Relaxed crystal structures

TbH2Cl (R-3m), relaxed in HSE06+D3:
{"group": "R-3m", "cell": {"a": 3.678, "c": 28.615}, "sites": [["Tb", "6c", 0, 0, 0.1107], ["H", "6c", 0, 0, 0.1876], ["H", "6c", 0, 0, 0.4523], ["Cl", "6c", 0, 0, 0.2838]]}

GaClF2 (P-1), relaxed in HSE06+D3:
{"group": "P-1", "cell": {"a": 5.169, "b": 5.172, "c": 11.025, "alpha": 103.94, "beta": 90.64, "gamma": 88.97}, "sites": [["Ga", "1a", 0, 0, 0], ["Ga", "1e", 0.5, 0.5, 0], ["Ga", "2i", 0.7453, 0.3907, 0.2912], ["F", "2i", 0.1988, 0.301, -0.0003], ["F", "2i", 0.7018, 0.181, 0.9583], ["F", "2i", 0.9316, 0.137, 0.1713], ["F", "2i", 0.5508, 0.5165, 0.1713], ["Cl", "2i", 0.0067, 0.6919, 0.3701], ["Cl", "2i", 0.4891, 0.1747, 0.374]]}

ScClF2 (Cmcm), relaxed in HSE06+D3:
{"group": "Cmcm", "cell": {"a": 4.009, "b": 10.998, "c": 6.746}, "sites": [["Sc", "4a", 0, 0, 0], ["F", "4b", 0, 0.5, 0], ["F", "4c", 0, 0.9011, 0.25], ["Cl", "4c", 0, 0.1687, 0.25]]}

ScClF2 (Pmmn), relaxed in HSE06+D3:
{"group": "Pmmn", "origin": 2, "cell": {"a": 3.406, "b": 3.991, "c": 10.325}, "sites": [["Sc", "2a", 0.25, 0.25, 0.2007], ["F", "2b", 0.25, 0.75, 0.1874], ["F", "2b", 0.75, 0.25, 0.0928], ["Cl", "2b", 0.75, 0.25, 0.3756]]}

ScClF2 (Cmcm), relaxed in HSE06+D3:
{"group": "Cmcm", "cell": {"a": 3.983, "b": 18.971, "c": 3.602}, "sites": [["Sc", "4c", 0, 0.0906, 0.25], ["F", "4c", 0, 0.5807, 0.25], ["F", "4c", 0, 0.9614, 0.25], ["Cl", "4c", 0, 0.8157, 0.25]]}

YClF2 (Cmcm), relaxed in HSE06+D3:
{"group": "Cmcm", "cell": {"a": 4.292, "b": 18.187, "c": 3.984}, "sites": [["Y", "4c", 0, 0.0936, 0.25], ["F", "4c", 0, 0.5828, 0.25], ["F", "4c", 0, 0.9642, 0.25], ["Cl", "4c", 0, 0.8072, 0.25]]}

InClF2 (Cmcm), relaxed in HSE06+D3:
{"group": "Cmcm", "cell": {"a": 4.117, "b": 20.202, "c": 3.539}, "sites": [["In", "4c", 0, 0.1008, 0.25], ["F", "4c", 0, 0.5891, 0.25], ["F", "4c", 0, 0.9551, 0.25], ["Cl", "4c", 0, 0.811, 0.25]]}

ScClF2 (Cmmm), relaxed in HSE06+D3:
{"group": "Cmmm", "cell": {"a": 12.388, "b": 6.46, "c": 3.993}, "sites": [["Sc", "4g", 0.1528, 0, 0], ["F", "4h", 0.164, 0, 0.5], ["F", "4e", 0.25, 0.25, 0], ["Cl", "4i", 0, 0.2507, 0]]}

ScClF2 (P4/mmm), relaxed in HSE06+D3:
{"group": "P4/mmm", "cell": {"a": 9.308, "c": 4.004}, "sites": [["Sc", "4l", 0.3037, 0, 0], ["F", "4m", 0.2964, 0, 0.5], ["F", "4j", 0.154, 0.154, 0], ["Cl", "4n", 0.1831, 0.5, 0]]}

ScClF2 (C2/m), relaxed in HSE06+D3:
{"group": "C2/m", "cell": {"a": 19.627, "b": 3.987, "c": 10.556, "beta": 90.35}, "sites": [["Sc", "4i", 0.0814, 0, 0.4139], ["Sc", "4i", 0.0891, 0, 0.7602], ["Sc", "4i", 0.1164, 0, 0.0866], ["Cl", "4i", 0.1728, 0, 0.5836], ["Cl", "4i", 0.1875, 0, 0.2801], ["Cl", "4i", 0.1949, 0, 0.9005], ["F", "4i", 0.0311, 0, 0.5942], ["F", "4i", 0.0446, 0, 0.2268], ["F", "4i", 0.0533, 0, 0.9369], ["F", "4i", 0.3883, 0, 0.9128], ["F", "4i", 0.4223, 0, 0.2417], ["F", "4i", 0.4274, 0, 0.5848]]}

GaClF2 (P4212), relaxed in HSE06+D3:
{"group": "P42_12", "cell": {"a": 5.011, "c": 5.601}, "sites": [["Ga", "2c", 0, 0.5, 0.1049], ["Cl", "2c", 0, 0.5, 0.481], ["F", "4e", 0.2949, 0.2949, 0]]}

GaClF2 (P21/c), relaxed in r2SCAN+rVV10:
{"group": "P2_1/c", "cell": {"a": 5.931, "b": 7.451, "c": 6.167, "beta": 94.51}, "sites": [["Ga", "2a", 0, 0, 0], ["Ga", "2c", 0, 0, 0.5], ["Cl", "4e", 0.29, 0.0447, 0.2717], ["F", "4e", 0.8141, 0.9718, 0.2358], ["F", "4e", 0.9319, 0.2501, 0.9949]]}

InClF2 (P-1), relaxed in r2SCAN+rVV10:
{"group": "P-1", "cell": {"a": 6.046, "b": 8.13, "c": 6.832, "alpha": 90.59, "beta": 100.2, "gamma": 104.03}, "sites": [["In", "1a", 0, 0, 0], ["In", "1b", 0, 0, 0.5], ["In", "1c", 0, 0.5, 0], ["In", "1g", 0, 0.5, 0.5], ["Cl", "2i", 0.3117, 0.0999, 0.3007], ["Cl", "2i", 0.3053, 0.5024, 0.7965], ["F", "2i", 0.7945, 0.9284, 0.2165], ["F", "2i", 0.7927, 0.4911, 0.7172], ["F", "2i", 0.9199, 0.2355, 0.9937], ["F", "2i", 0.9189, 0.2351, 0.4811]]}

GaClF2 (C2/m), relaxed in r2SCAN+rVV10:
{"group": "C2/m", "cell": {"a": 10.978, "b": 3.807, "c": 6.17, "beta": 96.81}, "sites": [["Ga", "2a", 0, 0, 0], ["Ga", "2c", 0, 0, 0.5], ["Cl", "4i", 0.1597, 0, 0.2833], ["F", "2b", 0, 0.5, 0], ["F", "2d", 0, 0.5, 0.5], ["F", "4i", 0.1029, 0, 0.7719]]}

GaClF2 (C2/m), relaxed in HSE06+D3:
{"group": "C2/m", "cell": {"a": 11.056, "b": 3.813, "c": 6.19, "beta": 96.33}, "sites": [["Ga", "2a", 0, 0, 0], ["Ga", "2c", 0, 0, 0.5], ["Cl", "4i", 0.1575, 0, 0.2807], ["F", "2b", 0, 0.5, 0], ["F", "2d", 0, 0.5, 0.5], ["F", "4i", 0.1018, 0, 0.7703]]}

GaClF2 (P-1), relaxed in HSE06+D3:
{"group": "P-1", "cell": {"a": 7.287, "b": 7.266, "c": 11.057, "alpha": 80.69, "beta": 80.9, "gamma": 89.92}, "sites": [["Ga", "1a", 0, 0, 0], ["Ga", "1c", 0, 0.5, 0], ["Ga", "1d", 0.5, 0, 0], ["Ga", "1e", 0.5, 0.5, 0], ["Ga", "2i", 0.031, 0.3201, 0.7149], ["Ga", "2i", 0.4038, 0.1794, 0.2874], ["Cl", "2i", 0.1293, 0.1562, 0.3816], ["Cl", "2i", 0.192, 0.6539, 0.3854], ["Cl", "2i", 0.3192, 0.3335, 0.654], ["Cl", "2i", 0.3451, 0.8375, 0.6421], ["F", "2i", 0.0194, 0.5217, 0.1652], ["F", "2i", 0.0202, 0.8969, 0.1651], ["F", "2i", 0.0346, 0.7617, 0.9524], ["F", "2i", 0.2588, 0.0492, 0.9637], ["F", "2i", 0.2588, 0.4686, 0.9639], ["F", "2i", 0.4178, 0.0209, 0.1676], ["F", "2i", 0.4179, 0.3969, 0.1676], ["F", "2i", 0.4385, 0.741, 0.0369]]}
